Relaxed surfaces of Nb2N (P-31m)

Miller indices refer to the conventional cell with roughly a = 5.3 Å, c = 5.0 Å. A slab's termination, or an adsorbate's site, needn't be the most stable one. Unless it was free, the lattice is the bulk crystal's, which may come from another functional.

A (3-1-22) slab (24 N and 48 Nb atoms), relaxed in r2SCAN with the first 27 atoms held:
72
Lattice="7.2728 0 0 0.4605 11.7067 0 0 0 25.9356" pbc="T T F"
N 0.46 4.5 10.953
Nb 2.596 4.693 11.196
Nb 7.533 6.637 11.184
N 2.164 0.973 11.427
Nb 4.527 7.019 11.668
Nb 2.194 8.96 11.661
N 4.097 3.299 11.902
Nb 6.461 9.342 12.145
Nb 4.124 11.286 12.133
N 6.26 11.479 12.376
Nb 5.6 1.908 12.608
Nb 1.124 11.671 12.62
N 0.691 7.951 12.851
Nb 2.594 2.291 13.091
Nb 0.26 4.232 13.085
N 2.624 10.277 13.325
Nb 4.527 4.614 13.568
Nb 2.191 6.558 13.556
N 4.327 6.75 13.8
Nb 6.463 6.943 14.043
Nb 4.127 8.887 14.032
N 6.03 3.223 14.275
Nb 1.121 9.269 14.515
Nb 6.06 11.21 14.508
N 0.691 5.549 14.749
Nb 0.258 1.829 14.98
Nb 3.054 11.592 14.992
Nb 2.532 10.169 7.486
Nb 7.471 11.479 7.552
N 2.144 5.727 7.824
Nb 4.095 0.191 7.98
N 3.857 2.331 7.961
Nb 1.757 2.031 8.056
Nb 5.948 2.459 8.443
Nb 3.546 4.416 8.381
N 5.997 10.441 8.554
Nb 0.642 4.809 8.795
Nb 5.663 6.566 8.936
N 0.166 1.092 9.087
Nb 2.565 7.059 9.251
Nb 7.487 9.115 9.327
N 2.352 9.194 9.399
Nb 4.511 9.421 9.691
Nb 2.139 11.367 9.821
N 4.067 5.715 10.004
Nb 3.655 1.981 10.231
Nb 6.014 0.054 10.292
N 6.001 8.039 10.456
Nb 0.66 2.381 10.728
Nb 5.595 4.282 10.717
N 2.39 2.018 15.235
Nb 4.523 2.232 15.443
Nb 2.166 4.132 15.415
N 4.592 10.195 15.713
Nb 6.485 4.486 15.933
Nb 4.014 6.507 15.946
N 6.084 0.779 16.155
Nb 1.131 6.849 16.428
Nb 6.14 8.86 16.413
N 1.034 8.977 16.749
Nb 3.198 9.073 16.809
Nb 0.806 11.119 16.898
N 2.61 5.435 17.173
Nb 4.924 11.692 17.22
Nb 2.187 1.746 17.376
Nb 4.138 4.042 17.643
N 4.703 7.875 17.581
Nb 6.53 2.019 17.811
Nb 5.93 6.272 17.912
Nb 1.087 4.353 18.021
N 6.231 4.108 18.19
N 0.703 0.77 18.348

A (10-10) slab (9 N and 18 Nb atoms), relaxed in r2SCAN:
27
Lattice="4.9772 0 0 0 5.303 0 0 0 27.0305" pbc="T T F"
N 2.489 0 7.43
Nb 3.566 1.68 7.548
Nb 1.411 3.623 7.548
N 0 2.651 8.84
Nb 1.238 0.9 8.9
Nb 3.739 4.403 8.9
Nb 3.738 1.781 10.43
Nb 1.239 3.522 10.43
N 2.489 0 10.467
Nb 1.237 0.881 11.983
N 2.489 2.651 11.979
Nb 3.741 4.422 11.983
N 0 0 13.515
Nb 3.737 1.767 13.515
Nb 1.241 3.536 13.515
Nb 1.237 0.881 15.048
Nb 3.741 4.422 15.048
N 2.489 2.651 15.052
N 2.489 0 16.564
Nb 3.738 1.781 16.6
Nb 1.239 3.522 16.6
Nb 1.238 0.9 18.131
Nb 3.739 4.403 18.131
N 0 2.651 18.19
Nb 3.566 1.68 19.483
Nb 1.411 3.623 19.483
N 2.489 0 19.6

A (2-1-13) slab (24 N and 48 Nb atoms), relaxed in r2SCAN:
72
Lattice="9.185 0 0 4.5925 9.3833 0 0 0 26.0315" pbc="T T F"
Nb 9.057 3.388 7.648
N 3.06 1.643 7.669
Nb 2.98 3.586 7.68
Nb 6.121 3.506 7.955
N 4.589 5.064 8.044
Nb 9.208 5.877 8.668
Nb 6.122 6.392 8.785
Nb 12.281 6.398 8.806
N 12.195 8.457 8.838
Nb 1.565 1.151 8.904
Nb 4.582 1.358 8.936
N 6.178 8.471 8.891
Nb 7.664 1.109 8.961
N 9.187 2.593 9.541
Nb 7.669 4.018 10.148
Nb 10.738 3.994 10.084
Nb 4.591 4.115 10.121
N 7.68 6.215 10.193
N 10.71 6.204 10.2
Nb 4.594 8.3 10.288
Nb 7.687 8.365 10.317
Nb 10.688 8.371 10.288
N 4.603 0.418 10.901
Nb 3.075 1.801 11.486
Nb 6.12 1.811 11.474
Nb 9.185 1.765 11.49
N 3.055 3.957 11.649
N 6.12 3.968 11.663
Nb 3.044 6.115 11.744
Nb 6.138 6.12 11.742
Nb 9.192 6.104 11.724
N 4.587 7.523 12.297
Nb 6.136 8.929 12.838
Nb 9.188 8.943 12.865
Nb 12.238 8.931 12.85
N 1.534 1.713 13.023
N 7.651 1.712 13.009
Nb 4.589 3.865 13.166
Nb 7.641 3.879 13.193
Nb 10.724 3.878 13.181
N 9.19 5.285 13.734
Nb 4.586 6.704 14.307
Nb 7.639 6.688 14.29
Nb 10.733 6.693 14.287
N 7.657 8.841 14.368
N 10.723 8.851 14.383
Nb 6.11 1.624 14.545
Nb 9.185 1.659 14.542
Nb 3.065 1.614 14.558
N 4.582 3.007 15.13
Nb 3.089 4.437 15.744
Nb 6.09 4.443 15.714
Nb 9.183 4.508 15.743
N 6.098 6.593 15.839
N 12.253 6.604 15.831
Nb 9.186 8.693 15.91
Nb 6.108 8.79 15.884
Nb 12.225 8.814 15.947
N 9.183 0.832 16.49
Nb 4.603 2.067 17.096
Nb 1.521 2.315 17.07
Nb 7.62 2.274 17.127
N 7.599 4.337 17.14
N 10.767 4.351 17.193
Nb 7.655 6.416 17.246
Nb 10.681 6.41 17.226
Nb 4.569 6.931 17.364
N 9.188 7.744 17.987
Nb 7.657 9.302 18.076
Nb 0.128 0.037 18.383
N 6.125 1.782 18.363
Nb 10.798 9.222 18.351

A (21-32) slab (24 N and 48 Nb atoms), relaxed in r2SCAN with the first 26 atoms held:
72
Lattice="7.2728 0 0 -0.4605 11.7067 0 0 0 26.1611" pbc="T T F"
Nb 0.018 1.614 11.189
Nb 2.376 3.571 11.176
N 2.164 1.429 11.42
Nb 4.309 1.248 11.653
Nb 1.488 10.994 11.661
N 3.867 4.956 11.894
Nb 3.424 8.665 12.136
Nb 5.785 10.625 12.128
N 5.57 8.484 12.369
Nb 5.357 6.342 12.613
Nb 0.443 8.299 12.599
N 0.23 6.157 12.844
Nb 0.015 4.016 13.085
Nb 2.376 5.976 13.076
N 1.933 9.685 13.318
Nb 1.951 1.687 13.56
Nb 4.312 3.647 13.552
N 4.097 1.505 13.793
Nb 6.243 1.321 14.023
Nb 3.424 11.07 14.037
N 5.57 10.886 14.267
Nb 5.355 8.744 14.508
Nb 0.443 10.704 14.5
N 0.46 2.706 14.742
Nb 0.018 6.415 14.984
Nb 2.378 8.375 14.975
Nb 6.499 8.597 7.659
N 1.947 2.534 7.857
N 3.65 5.915 7.935
Nb 3.953 7.976 7.993
Nb 1.547 6.119 8.158
N 5.574 3.639 8.436
Nb 3.393 3.819 8.399
Nb 5.737 5.751 8.399
Nb 0.443 3.485 8.775
Nb 5.296 1.639 9.022
N -0.052 7.184 9.024
Nb 2.367 1.173 9.265
N 1.709 10.75 9.441
Nb -0.378 10.829 9.373
Nb 1.47 8.619 9.71
Nb 3.782 10.576 9.802
N 3.62 8.426 9.993
Nb 3.451 6.275 10.254
Nb 5.764 8.206 10.271
N 5.8 0.189 10.451
Nb 5.378 3.99 10.714
Nb 0.409 5.893 10.708
N 0.249 3.747 10.921
N 2.164 6.213 15.229
Nb 1.938 4.069 15.449
Nb 4.321 6.07 15.452
N 4.076 3.941 15.694
Nb 3.942 1.806 15.901
Nb 6.237 3.728 15.917
N 5.842 7.492 16.153
Nb 0.82 1.357 16.427
Nb 5.373 11.165 16.428
N 0.247 10.963 16.699
Nb 0.097 8.88 16.784
Nb 2.402 10.842 16.83
Nb 4.268 8.496 17.153
Nb 1.962 6.594 17.285
N 2.185 8.756 17.275
N 4.45 0.539 17.65
Nb 6.239 6.132 17.681
Nb 3.926 4.18 17.775
Nb 0.901 3.986 18.072
Nb 5.981 1.997 18.181
N 6.024 4.093 18.204
Nb 2.799 1.692 18.385
N 0.75 1.971 18.593

A (11-23) slab (24 N and 48 Nb atoms), relaxed in r2SCAN:
72
Lattice="9.185 0 0 4.5925 9.3833 0 0 0 26.0315" pbc="T T F"
N 6.132 8.84 7.588
Nb 3.053 0.532 8.142
Nb 9.175 0.632 8.051
N 9.184 2.694 8.195
Nb 6.266 0.444 8.279
Nb 9.208 4.736 8.381
Nb 3.071 4.829 8.391
Nb 6.132 4.827 8.378
N 7.669 6.197 8.69
N 10.714 6.238 8.693
Nb 6.075 7.622 9.241
Nb 9.148 7.596 9.355
Nb 12.185 7.621 9.4
N 4.617 0.415 9.558
Nb 1.576 2.5 9.581
Nb 7.603 2.538 9.59
Nb 4.611 2.561 9.673
N 3.069 3.967 10.26
N 6.111 3.988 10.267
Nb 10.688 5.338 10.779
Nb 4.585 5.431 10.771
Nb 7.66 5.377 10.778
N 4.592 7.554 10.882
Nb 3.066 0.297 11.014
Nb 9.176 0.299 10.99
Nb 6.107 0.312 11.075
N 1.527 1.712 11.6
N 7.661 1.723 11.617
Nb 3.068 3.129 12.211
Nb 6.118 3.135 12.218
Nb 9.19 3.114 12.206
N 9.183 5.283 12.299
Nb 6.133 7.423 12.383
Nb 9.194 7.434 12.403
Nb 12.239 7.436 12.417
N 7.646 8.849 12.992
N 10.724 8.846 13.039
Nb 1.539 0.877 13.615
Nb 4.583 0.879 13.629
Nb 7.645 0.89 13.649
N 4.594 3.03 13.732
Nb 4.587 5.199 13.826
Nb 7.66 5.178 13.814
Nb 10.71 5.183 13.821
N 6.117 6.59 14.415
N 12.25 6.601 14.431
Nb 4.601 8.014 15.041
Nb 7.67 8 14.956
Nb 10.711 8.016 15.017
N 9.186 0.759 15.15
Nb 6.117 2.936 15.254
Nb 9.192 2.882 15.26
Nb 3.09 2.975 15.252
N 7.667 4.325 15.764
N 10.709 4.346 15.772
Nb 6.175 5.774 16.442
Nb 9.167 5.751 16.358
Nb 3.017 5.813 16.45
N 9.16 7.898 16.473
Nb 1.593 0.691 16.632
Nb 4.629 0.716 16.676
Nb 7.702 0.691 16.79
N 3.064 2.074 17.338
N 6.108 2.115 17.342
Nb 10.707 3.483 17.64
Nb 7.646 3.486 17.653
Nb 4.57 3.576 17.651
N 4.593 5.619 17.837
Nb 7.512 7.869 17.753
Nb 10.725 7.781 17.889
Nb 4.602 7.68 17.98
N 12.238 8.856 18.443
